Relaxed surfaces of Ta3Te2 (I4/mmm)

Miller indices refer to the conventional cell with roughly a = 3.5 Å, c = 19.0 Å. A slab's termination, or an adsorbate's site, needn't be the most stable one. Unless it was free, the lattice is the bulk crystal's, which may come from another functional.

A (001) slab with O added as an adsorbate (OTa12Te8), relaxed in RPBE with the first 12 atoms held:
21
Lattice="6.962 0 0 0 6.962 0 0 0 20.9779" pbc="T T F"
Te 0 0 6.166
Te 3.481 0 6.166
Te 0 3.481 6.166
Te 3.481 3.481 6.166
Ta 1.74 1.74 7.731
Ta 5.221 1.74 7.731
Ta 1.74 5.221 7.731
Ta 5.221 5.221 7.731
Ta 0 0 9.239
Ta 3.481 0 9.239
Ta 0 3.481 9.239
Ta 3.481 3.481 9.239
Ta 5.222 5.222 10.739
Ta 5.222 1.74 10.783
Ta 1.74 5.222 10.783
Ta 1.74 1.74 10.877
Te 3.59 3.59 12.306
Te 6.854 3.589 12.306
Te 3.589 6.854 12.306
Te 6.853 6.853 12.306
O 1.741 1.741 12.771
